Relaxed structures from a DFT study of these cases:
- interstitial H in NbN (P-6m2)
- a neutral N vacancy in NbN (P-6m2)
- H trapped at a vacancy of N in NbN (P-6m2)
- a neutral Nb vacancy in NbN (P-6m2)
- H trapped at a vacancy of Nb in NbN (P-6m2)
- H migration by the interstitial mechanism in NbN (P-6m2)

They can include metastable forms, forms that only their symmetry keeps from distorting, and reference structures, such as a clean host or a free molecule. Many lattices were held, and may come from another functional. Learned potentials proposed many of the starting structures, and made any amorphous part.

A perfect crystal (NbN), loosely relaxed in PBEsol with the lattice free:
{"group": "P-6m2", "cell": {"a": 2.934, "c": 2.855}, "sites": [["N", "1d", "1/3", "2/3", 0.5], ["Nb", "1a", 0, 0, 0]]}

A perfect crystal (NbN), loosely relaxed in RPBE with the lattice free:
{"group": "P-6m2", "cell": {"a": 2.973, "c": 2.894}, "sites": [["N", "1d", "1/3", "2/3", 0.5], ["Nb", "1a", 0, 0, 0]]}

A perfect crystal (NbN), loosely relaxed in r2SCAN+rVV10 with the lattice free:
{"group": "P-6m2", "cell": {"a": 2.947, "c": 2.872}, "sites": [["N", "1d", "1/3", "2/3", 0.5], ["Nb", "1a", 0, 0, 0]]}

A perfect crystal (NbN), loosely relaxed in r2SCAN with the lattice free:
{"group": "P-6m2", "cell": {"a": 2.973, "c": 2.899}, "sites": [["N", "1d", "1/3", "2/3", 0.5], ["Nb", "1a", 0, 0, 0]]}

A supercell (1 H, 64 N and 64 Nb atoms), relaxed in r2SCAN:
129
Lattice="0 0 11.5943 11.8915 0 0 -5.9458 10.2983 0" pbc="T T T"
Nb 5.954 0 0
Nb 8.91 0 0
Nb 1.486 2.639 0
Nb 4.466 2.578 0
Nb 7.432 2.575 0
Nb 10.399 2.578 0
Nb 5.947 5.148 0
Nb 8.917 5.148 0
Nb -0.005 5.156 0
Nb 2.978 5.156 0
Nb -1.483 7.716 0
Nb 1.487 7.723 0
Nb 4.456 7.716 0
Nb 7.432 7.716 0
Nb -2.917 10.266 0
Nb 5.889 10.265 0
N 5.946 1.719 1.448
N 8.917 1.719 1.448
N -1.49 4.29 1.448
N 1.486 4.295 1.445
N 4.462 4.29 1.448
N 7.431 4.291 1.45
N -2.976 6.863 1.448
N -0.001 6.865 1.45
N 2.973 6.865 1.45
N 5.947 6.863 1.448
N -1.484 9.438 1.445
N 1.486 9.441 1.45
N 4.455 9.438 1.445
N -0.023 1.729 1.459
N 2.995 1.729 1.459
N -4.46 9.414 1.459
Nb 5.948 0 2.9
Nb 8.917 0 2.9
Nb 1.487 2.575 2.898
Nb 4.462 2.576 2.901
Nb 7.432 2.575 2.899
Nb 10.402 2.576 2.901
Nb -0.002 5.149 2.9
Nb 2.975 5.149 2.9
Nb 5.947 5.148 2.899
Nb 8.918 5.148 2.899
Nb -1.486 7.721 2.9
Nb 1.487 7.723 2.899
Nb 4.46 7.721 2.9
Nb 7.432 7.72 2.901
Nb -2.972 10.297 2.898
Nb 5.945 10.297 2.898
N 0 1.716 4.346
N 2.972 1.716 4.345
N 5.946 1.716 4.348
N 8.917 1.716 4.348
N -1.487 4.291 4.348
N 1.486 4.29 4.346
N 4.459 4.291 4.348
N 7.432 4.291 4.348
N -2.973 6.865 4.348
N -0.001 6.865 4.347
N 2.972 6.865 4.347
N 5.945 6.865 4.348
N -4.46 9.441 4.346
N -1.488 9.44 4.346
N 1.486 9.44 4.347
N 4.459 9.44 4.346
Nb 0 -0.001 5.797
Nb 2.973 -0.001 5.797
Nb 5.946 -0.001 5.797
Nb 8.919 -0.001 5.797
Nb -1.486 2.574 5.797
Nb 1.487 2.574 5.797
Nb 4.459 2.574 5.797
Nb 7.432 2.574 5.797
Nb -2.973 5.148 5.797
Nb 0 5.148 5.797
Nb 2.973 5.148 5.797
Nb 5.946 5.148 5.797
Nb -4.459 7.723 5.797
Nb -1.486 7.723 5.797
Nb 1.487 7.723 5.797
Nb 4.46 7.723 5.797
N 0 1.716 7.248
N 2.972 1.716 7.248
N 5.946 1.716 7.245
N 8.917 1.716 7.245
N -1.487 4.291 7.245
N 1.486 4.29 7.247
N 4.459 4.291 7.245
N 7.432 4.291 7.246
N -2.973 6.865 7.245
N -0.001 6.865 7.246
N 2.972 6.865 7.246
N 5.945 6.865 7.245
N -4.46 9.441 7.248
N -1.488 9.44 7.248
N 1.486 9.44 7.246
N 4.459 9.44 7.247
Nb 5.948 0 8.694
Nb 8.917 0 8.694
Nb 1.487 2.575 8.695
Nb 4.462 2.576 8.693
Nb 7.432 2.575 8.695
Nb 10.402 2.576 8.693
Nb -0.002 5.149 8.694
Nb 2.975 5.149 8.694
Nb 5.947 5.148 8.695
Nb 8.918 5.148 8.695
Nb -1.486 7.721 8.694
Nb 1.487 7.723 8.694
Nb 4.46 7.721 8.694
Nb 7.432 7.72 8.693
Nb -2.972 10.297 8.695
Nb 5.945 10.297 8.695
N -0.023 1.729 10.134
N 2.994 1.729 10.134
N 5.946 1.719 10.146
N 8.917 1.719 10.146
N -1.49 4.29 10.146
N 1.486 4.295 10.149
N 4.462 4.29 10.146
N 7.431 4.291 10.144
N -2.976 6.863 10.146
N -0.001 6.865 10.144
N 2.973 6.865 10.144
N 5.947 6.863 10.146
N -4.46 9.414 10.134
N -1.484 9.438 10.149
N 1.486 9.441 10.144
N 4.455 9.438 10.149
H 1.486 0.858 11.592

A supercell (63 N and 64 Nb atoms), relaxed in r2SCAN:
127
Lattice="0 0 11.5943 11.8915 0 0 -5.9458 10.2983 0" pbc="T T T"
Nb 2.967 0.003 0.001
Nb 8.926 0.003 0.001
Nb 4.459 2.572 0.001
Nb 7.433 2.572 0.001
Nb -2.971 5.149 0.001
Nb 0 5.14 0.001
Nb 2.972 5.148 0.001
Nb 5.946 5.148 0.001
Nb -4.458 7.723 0.001
Nb -1.486 7.723 0
Nb 1.487 7.723 0
Nb 4.459 7.723 0.001
Nb 0 10.297 0
N 2.954 1.718 1.45
N 5.946 1.72 1.449
N 8.937 1.718 1.449
N -1.479 4.273 1.449
N 1.478 4.273 1.45
N 4.459 4.29 1.449
N 7.432 4.29 1.449
N -2.976 6.863 1.449
N 0 6.863 1.449
N 2.976 6.863 1.449
N 5.945 6.865 1.449
N -1.488 9.44 1.449
N 1.488 9.44 1.449
N -4.471 9.455 1.449
N 4.47 9.455 1.449
Nb 2.967 0.003 2.897
Nb 8.926 0.003 2.897
Nb 1.491 2.576 2.921
Nb 4.46 2.572 2.898
Nb 7.433 2.572 2.898
Nb 10.401 2.576 2.92
Nb -2.971 5.149 2.898
Nb 0 5.141 2.897
Nb 2.972 5.149 2.898
Nb 5.946 5.148 2.897
Nb -4.458 7.724 2.897
Nb -1.486 7.723 2.899
Nb 1.487 7.723 2.899
Nb 4.459 7.724 2.897
Nb 0 10.297 2.899
Nb 5.946 10.295 2.917
N 2.975 1.718 4.347
N 5.946 1.716 4.344
N 8.916 1.718 4.347
N -1.49 4.292 4.347
N 1.489 4.291 4.348
N 4.46 4.291 4.346
N 7.431 4.291 4.346
N -2.973 6.865 4.344
N 0 6.862 4.347
N 2.973 6.865 4.344
N 5.946 6.864 4.346
N -4.461 9.437 4.347
N -1.489 9.441 4.347
N 1.488 9.441 4.347
N 4.46 9.437 4.347
N 0 1.716 4.362
Nb 0 0 5.799
Nb -1.485 2.573 5.8
Nb 1.486 2.573 5.8
Nb 4.461 2.574 5.797
Nb 7.431 2.574 5.797
Nb -2.974 5.149 5.797
Nb 2.974 5.149 5.797
Nb 5.946 5.148 5.797
Nb 0 5.15 5.8
Nb -4.459 7.722 5.797
Nb -1.486 7.723 5.796
Nb 1.487 7.723 5.796
Nb 4.459 7.721 5.797
Nb -2.971 10.297 5.8
Nb 0 10.297 5.796
Nb 2.972 10.296 5.8
N 0 1.716 7.247
N 2.974 1.716 7.247
N 5.945 1.716 7.247
N 8.917 1.716 7.246
N -1.488 4.291 7.247
N 1.488 4.291 7.247
N 4.459 4.29 7.247
N 7.432 4.29 7.247
N -2.974 6.865 7.246
N 0 6.866 7.247
N 2.973 6.865 7.246
N 5.946 6.865 7.246
N -4.46 9.438 7.246
N -1.486 9.439 7.246
N 1.485 9.439 7.246
N 4.459 9.438 7.246
Nb 0 0 8.693
Nb -1.485 2.573 8.693
Nb 1.486 2.573 8.694
Nb 4.461 2.574 8.696
Nb 7.431 2.574 8.696
Nb -2.974 5.149 8.696
Nb 0 5.15 8.693
Nb 2.974 5.149 8.696
Nb 5.946 5.148 8.696
Nb -4.459 7.721 8.696
Nb -1.486 7.723 8.697
Nb 1.487 7.723 8.697
Nb 4.459 7.721 8.696
Nb -2.971 10.297 8.693
Nb 0 10.297 8.697
Nb 2.972 10.296 8.693
N -0.001 1.715 10.13
N 2.975 1.718 10.146
N 5.946 1.715 10.149
N 8.916 1.718 10.146
N -1.49 4.291 10.146
N 1.489 4.291 10.146
N 4.46 4.29 10.147
N 7.431 4.29 10.147
N -2.973 6.865 10.149
N 0 6.862 10.146
N 2.973 6.865 10.149
N 5.945 6.864 10.146
N -4.46 9.436 10.145
N -1.489 9.441 10.146
N 1.488 9.441 10.146
N 4.46 9.436 10.145
Nb 1.49 2.575 11.575
Nb 10.402 2.576 11.574
Nb 5.946 10.292 11.572

A supercell (1 H, 63 N and 64 Nb atoms), relaxed in r2SCAN:
128
Lattice="0 0 11.5943 11.8915 0 0 -5.9458 10.2983 0" pbc="T T T"
Nb 2.966 0.004 0
Nb 8.926 0.003 0
Nb 4.462 2.573 0
Nb 7.431 2.572 0
Nb -2.972 5.15 0
Nb 0.001 5.14 0
Nb 5.947 5.148 0.001
Nb 2.973 5.151 0
Nb -4.457 7.722 0
Nb -1.485 7.723 0
Nb 1.486 7.723 0
Nb 4.458 7.721 0
Nb 0 10.296 0
N 2.966 1.717 1.449
N 5.946 1.72 1.449
N 8.925 1.716 1.449
N -1.484 4.284 1.45
N 1.485 4.285 1.45
N 4.46 4.291 1.449
N 7.431 4.291 1.449
N -2.976 6.862 1.449
N 0 6.861 1.449
N 2.976 6.863 1.449
N 5.946 6.864 1.449
N -4.464 9.445 1.449
N -1.49 9.441 1.449
N 1.489 9.441 1.449
N 4.463 9.444 1.449
H 0.001 1.714 1.451
Nb 2.966 0.004 2.898
Nb 8.926 0.003 2.899
Nb 1.502 2.583 2.914
Nb 4.462 2.573 2.898
Nb 7.431 2.572 2.898
Nb 10.392 2.581 2.914
Nb 0 5.14 2.899
Nb 5.946 5.148 2.898
Nb -2.972 5.15 2.898
Nb 2.973 5.151 2.898
Nb -4.457 7.722 2.898
Nb -1.485 7.723 2.898
Nb 1.486 7.723 2.898
Nb 4.458 7.722 2.898
Nb 0 10.296 2.898
Nb 5.945 10.281 2.914
N 5.946 1.715 4.343
N 4.46 4.291 4.347
N 7.431 4.291 4.347
N -2.973 6.865 4.343
N 0 6.862 4.347
N 2.973 6.865 4.343
N 5.946 6.864 4.347
N -1.489 9.441 4.346
N 1.488 9.441 4.347
N 0 1.716 4.358
N 2.979 1.716 4.351
N 8.913 1.716 4.351
N -1.49 4.295 4.351
N 1.49 4.296 4.351
N -4.456 9.434 4.351
N 4.456 9.434 4.351
Nb 0.001 0 5.798
Nb -1.485 2.573 5.798
Nb 1.487 2.573 5.798
Nb 4.461 2.574 5.798
Nb 7.432 2.574 5.798
Nb -2.973 5.149 5.798
Nb 2.974 5.149 5.798
Nb 5.946 5.148 5.797
Nb 0.001 5.151 5.8
Nb -4.458 7.721 5.798
Nb -1.486 7.723 5.796
Nb 1.487 7.723 5.796
Nb 4.46 7.721 5.798
Nb -2.97 10.296 5.8
Nb 0.001 10.297 5.796
Nb 2.971 10.296 5.8
N 0 1.716 7.246
N 2.974 1.717 7.246
N 5.946 1.715 7.246
N 8.918 1.717 7.246
N -1.488 4.29 7.246
N 1.488 4.29 7.246
N 4.46 4.29 7.246
N 7.432 4.29 7.246
N -2.972 6.865 7.246
N 0 6.865 7.246
N 2.972 6.865 7.246
N 5.946 6.864 7.246
N -4.46 9.438 7.246
N -1.486 9.439 7.246
N 1.486 9.439 7.246
N 4.46 9.438 7.246
Nb 0.001 -0.001 8.694
Nb -1.485 2.573 8.695
Nb 1.487 2.573 8.694
Nb 4.461 2.574 8.695
Nb 7.431 2.574 8.695
Nb -2.973 5.149 8.695
Nb 2.974 5.149 8.695
Nb 5.946 5.148 8.696
Nb 0.001 5.151 8.693
Nb -4.458 7.721 8.695
Nb -1.485 7.723 8.696
Nb 1.487 7.723 8.696
Nb 4.459 7.721 8.695
Nb -2.97 10.296 8.693
Nb 0.001 10.297 8.696
Nb 2.971 10.296 8.693
N 0 1.715 10.134
N 2.979 1.716 10.141
N 8.913 1.716 10.142
N -1.489 4.295 10.142
N 1.49 4.296 10.142
N 4.46 4.291 10.146
N 7.431 4.291 10.146
N 0 6.862 10.146
N 2.973 6.865 10.15
N 5.946 6.863 10.146
N -4.456 9.434 10.141
N -1.489 9.44 10.146
N 1.488 9.44 10.146
N 4.456 9.434 10.142
N 5.946 1.715 10.15
N -2.973 6.865 10.15
Nb 1.502 2.583 11.578
Nb 10.393 2.58 11.578
Nb 5.945 10.28 11.578

A supercell (64 N and 63 Nb atoms), relaxed in r2SCAN:
127
Lattice="0 0 11.5943 11.8915 0 0 -5.9458 10.2983 0" pbc="T T T"
Nb 5.946 0.001 -0.001
Nb -1.448 2.558 -0.001
Nb 1.444 2.558 -0.001
Nb 4.447 2.567 -0.001
Nb 7.442 2.568 -0.001
Nb 0 5.142 -0.001
Nb 2.974 5.148 -0.001
Nb 8.917 5.147 -0.001
Nb 5.945 5.161 -0.001
Nb -1.492 7.726 -0.001
Nb 1.491 7.726 -0.001
Nb -4.452 7.765 -0.001
Nb 4.452 7.768 -0.001
Nb -3.006 10.269 -0.001
Nb 3.006 10.271 -0.001
N 2.959 1.708 1.437
N 5.945 1.717 1.445
N 8.93 1.709 1.438
N -1.496 4.288 1.437
N 1.494 4.288 1.437
N 4.458 4.29 1.445
N 7.431 4.29 1.445
N -2.98 6.859 1.437
N -0.001 6.865 1.439
N 2.979 6.859 1.437
N 5.945 6.88 1.437
N -1.486 9.448 1.437
N 1.483 9.448 1.437
N -0.002 1.823 1.491
N -4.369 9.387 1.492
N 4.365 9.386 1.491
Nb 0 -0.001 2.755
Nb 5.946 0.001 2.896
Nb -1.479 2.583 2.896
Nb 1.477 2.583 2.896
Nb 4.458 2.573 2.897
Nb 7.433 2.573 2.897
Nb 2.974 5.147 2.896
Nb 5.945 5.149 2.897
Nb 8.917 5.147 2.896
Nb 0 5.152 2.896
Nb -4.447 7.725 2.896
Nb -1.483 7.721 2.897
Nb 1.483 7.721 2.897
Nb 4.446 7.726 2.896
Nb -2.969 10.285 2.895
Nb 2.969 10.286 2.895
N -0.001 1.7 4.328
N 2.971 1.715 4.349
N 5.945 1.716 4.346
N 8.919 1.715 4.349
N -1.486 4.29 4.348
N 1.485 4.29 4.348
N 4.459 4.29 4.346
N 7.431 4.29 4.346
N -2.973 6.865 4.348
N 0 6.865 4.346
N 2.972 6.866 4.348
N 5.945 6.866 4.349
N -4.473 9.447 4.329
N -1.487 9.438 4.348
N 1.486 9.439 4.348
N 4.472 9.447 4.328
Nb 2.967 -0.001 5.796
Nb 8.925 0 5.796
Nb 1.484 2.568 5.796
Nb 4.457 2.572 5.796
Nb 7.434 2.572 5.796
Nb 10.408 2.568 5.796
Nb -2.972 5.148 5.796
Nb 0 5.147 5.796
Nb 2.972 5.148 5.796
Nb 5.946 5.151 5.796
Nb -1.488 7.723 5.796
Nb 1.488 7.723 5.796
Nb 4.463 7.728 5.796
Nb 7.429 7.728 5.796
Nb -5.945 10.297 5.797
Nb 0 10.297 5.796
N 2.971 1.715 7.244
N 5.945 1.716 7.247
N 8.919 1.715 7.244
N -1.486 4.29 7.245
N 1.485 4.29 7.245
N 4.459 4.29 7.246
N 7.431 4.29 7.246
N -2.973 6.865 7.245
N 0 6.865 7.247
N 2.972 6.866 7.245
N 5.945 6.866 7.244
N -1.487 9.438 7.245
N 1.486 9.439 7.245
N -0.001 1.7 7.265
N -4.473 9.447 7.264
N 4.472 9.447 7.265
Nb 5.946 0.001 8.697
Nb -1.479 2.583 8.698
Nb 1.478 2.583 8.697
Nb 4.458 2.573 8.696
Nb 7.433 2.573 8.696
Nb 2.974 5.147 8.697
Nb 5.945 5.149 8.696
Nb 8.917 5.147 8.697
Nb 0 5.152 8.696
Nb -4.447 7.725 8.697
Nb -1.483 7.721 8.696
Nb 1.483 7.721 8.696
Nb 4.447 7.725 8.697
Nb -2.969 10.285 8.697
Nb 2.969 10.286 8.697
Nb -5.945 10.297 8.838
N 5.945 1.717 10.148
N -0.001 1.823 10.102
N 4.458 4.29 10.148
N 7.431 4.29 10.148
N -4.369 9.387 10.101
N 4.365 9.386 10.102
N 2.959 1.708 10.156
N 8.93 1.709 10.155
N -1.496 4.288 10.156
N 1.494 4.288 10.156
N -2.98 6.859 10.156
N -0.001 6.865 10.154
N 2.979 6.859 10.155
N 5.945 6.879 10.156
N -1.485 9.448 10.156
N 1.483 9.448 10.156

A supercell (1 H, 64 N and 63 Nb atoms), relaxed in r2SCAN:
128
Lattice="0 0 11.5943 11.8915 0 0 -5.9458 10.2983 0" pbc="T T T"
Nb 5.947 0.001 0
H 10.608 0.74 0.002
Nb -1.47 2.559 0
Nb 1.428 2.56 0
Nb 4.444 2.569 0
Nb 7.432 2.574 0
Nb 0.002 5.149 0
Nb 2.973 5.149 0
Nb 8.918 5.146 0
Nb 5.942 5.164 0
Nb -1.491 7.726 0
Nb 1.488 7.721 0
Nb -4.45 7.766 0.001
Nb 4.442 7.78 0
Nb -3.005 10.268 0.001
Nb 2.994 10.291 0
N 2.955 1.709 1.437
N 5.941 1.717 1.446
N -1.487 4.292 1.444
N 1.491 4.289 1.438
N 4.458 4.291 1.445
N 7.428 4.293 1.446
N -2.98 6.86 1.437
N -0.002 6.866 1.443
N 2.976 6.861 1.438
N 5.942 6.884 1.437
N -1.486 9.448 1.437
N 1.485 9.439 1.444
N 8.904 1.724 1.457
N 0.003 1.822 1.517
N -4.362 9.383 1.492
N 4.368 9.384 1.517
Nb -5.936 10.292 2.775
Nb 5.947 0 2.897
Nb -1.475 2.582 2.898
Nb 1.482 2.584 2.901
Nb 4.459 2.573 2.898
Nb 7.431 2.574 2.9
Nb -2.973 5.147 2.897
Nb 2.975 5.147 2.897
Nb 5.946 5.149 2.898
Nb 0 5.153 2.899
Nb -4.445 7.723 2.897
Nb -1.482 7.721 2.898
Nb 1.483 7.72 2.899
Nb 4.449 7.721 2.901
Nb -2.965 10.285 2.897
Nb 2.972 10.283 2.898
N 0.003 1.701 4.335
N 5.946 1.715 4.348
N 4.461 4.289 4.348
N 7.433 4.29 4.348
N -2.971 6.864 4.349
N 0 6.865 4.348
N -4.466 9.444 4.333
N -1.485 9.438 4.349
N 4.473 9.444 4.335
N 2.975 1.714 4.352
N 8.922 1.714 4.351
N -1.484 4.29 4.35
N 1.486 4.292 4.35
N 2.971 6.864 4.35
N 5.948 6.864 4.352
N 1.487 9.437 4.351
Nb -1.482 2.567 5.797
Nb 1.487 2.568 5.797
Nb 4.459 2.572 5.797
Nb 7.437 2.571 5.797
Nb -2.97 5.147 5.797
Nb 0.001 5.147 5.797
Nb 2.973 5.148 5.797
Nb 5.947 5.149 5.797
Nb -4.46 7.725 5.798
Nb -1.486 7.723 5.797
Nb 1.488 7.723 5.797
Nb 4.464 7.726 5.797
Nb -5.942 10.295 5.798
Nb -2.975 10.297 5.798
Nb 0.002 10.296 5.797
Nb 2.981 10.297 5.797
N 2.975 1.714 7.243
N 5.946 1.715 7.247
N 8.922 1.714 7.243
N -1.484 4.291 7.245
N 1.486 4.292 7.245
N 4.461 4.289 7.247
N 7.433 4.29 7.247
N -2.971 6.864 7.246
N 0 6.865 7.247
N 2.971 6.864 7.245
N 5.948 6.864 7.243
N -1.485 9.438 7.246
N 1.487 9.437 7.245
N 0.003 1.701 7.26
N -4.466 9.444 7.262
N 4.473 9.444 7.26
Nb 5.947 0 8.698
Nb -1.475 2.583 8.697
Nb 1.482 2.584 8.694
Nb 4.459 2.573 8.697
Nb 7.431 2.574 8.695
Nb -2.973 5.147 8.698
Nb 2.975 5.147 8.698
Nb 5.946 5.149 8.697
Nb 0.001 5.153 8.696
Nb -4.445 7.723 8.698
Nb -1.482 7.721 8.697
Nb 1.483 7.72 8.696
Nb 4.448 7.722 8.694
Nb -2.966 10.285 8.698
Nb 2.971 10.283 8.697
Nb -5.936 10.292 8.821
N 5.941 1.717 10.149
N 8.904 1.724 10.138
N 0.002 1.823 10.078
N 7.428 4.294 10.149
N -4.363 9.383 10.103
N 4.368 9.384 10.078
N 2.955 1.709 10.158
N -1.487 4.293 10.151
N 1.491 4.289 10.158
N 4.458 4.291 10.15
N -2.98 6.86 10.158
N -0.002 6.866 10.152
N 2.976 6.861 10.157
N 5.942 6.884 10.158
N -1.486 9.448 10.158
N 1.484 9.439 10.151
